Relaxed structures: Fm-3m Co2MnAl(110) on Fm-3m Pd(110)

1 cell of Co2MnAl(110) on 2 of Pd(110), with [1-10] along [001]; the film is strained by −2.4% and −2.4% in the plane and +2.6% along its normal. The learned potential PET-MAD placed the film on the substrate, for up to three pairs of terminations. DFT then relaxed up to 6 Å on each side of the interface, with the rest of the substrate held and the rest of the film rigid, and the same atoms of each slab alone.

The interface (6 Al, 12 Co, 6 Mn and 18 Pd atoms), relaxed in r2SCAN+rVV10:
42
Lattice="0 3.8972 0 -5.5115 0 0 0 0 38.4" pbc="T T F"
Pd -5.504 0 7.653
Pd -2.748 0 7.653
Pd -4.127 1.949 8.923
Pd -1.371 1.949 8.923
Pd -5.505 0.002 10.335
Pd -2.749 0.002 10.335
Pd -4.133 1.95 11.707
Pd -1.377 1.95 11.707
Pd -2.756 0 13.055
Pd 0 0 13.055
Pd -4.132 1.948 14.458
Pd -1.375 1.948 14.454
Pd -5.503 3.897 15.821
Pd -2.751 3.897 15.81
Pd -4.129 1.948 17.249
Pd -1.366 1.948 17.227
Pd -2.745 3.896 18.526
Pd 0 3.896 18.56
Co -2.749 1.947 20.233
Co -5.499 1.947 20.469
Al -1.368 3.896 20.628
Mn -4.121 3.896 20.663
Al -4.131 1.947 22.542
Mn -1.376 1.947 22.526
Co -2.743 3.895 22.604
Co -0.003 3.895 22.609
Co -5.503 1.947 24.583
Co -2.759 1.947 24.579
Mn -4.129 3.895 24.607
Al -1.372 3.895 24.617
Al -4.13 1.946 26.617
Mn -1.374 1.946 26.617
Co -5.508 3.895 26.617
Co -2.752 3.895 26.617
Co -5.508 1.946 28.665
Co -2.752 1.946 28.665
Mn -4.13 3.895 28.665
Al -1.374 3.895 28.665
Al -4.13 1.946 30.713
Mn -1.374 1.946 30.713
Co -5.508 3.895 30.713
Co -2.752 3.895 30.713

The strained slab of Fm-3m Co2MnAl(110) alone (6 Al, 12 Co and 6 Mn atoms), relaxed in r2SCAN+rVV10:
24
Lattice="0 3.8972 0 -5.5115 0 0 0 0 24" pbc="T T F"
Co -2.707 1.942 6.912
Co -0.018 1.942 6.912
Mn -4.118 3.891 6.989
Al -1.363 3.891 6.999
Mn -1.363 1.942 8.947
Al -4.118 1.942 8.963
Co -5.495 3.891 8.995
Co -2.742 3.891 8.995
Co -5.489 1.943 10.999
Co -2.748 1.943 10.999
Mn -4.119 3.891 11.012
Al -1.363 3.891 11.007
Al -4.119 1.943 13.024
Mn -1.363 1.943 13.024
Co -5.496 3.891 13.024
Co -2.741 3.891 13.024
Co -5.496 1.943 15.072
Co -2.741 1.943 15.072
Mn -4.119 3.891 15.072
Al -1.363 3.891 15.072
Al -4.119 1.943 17.12
Mn -1.363 1.943 17.12
Co -5.496 3.891 17.12
Co -2.741 3.891 17.12
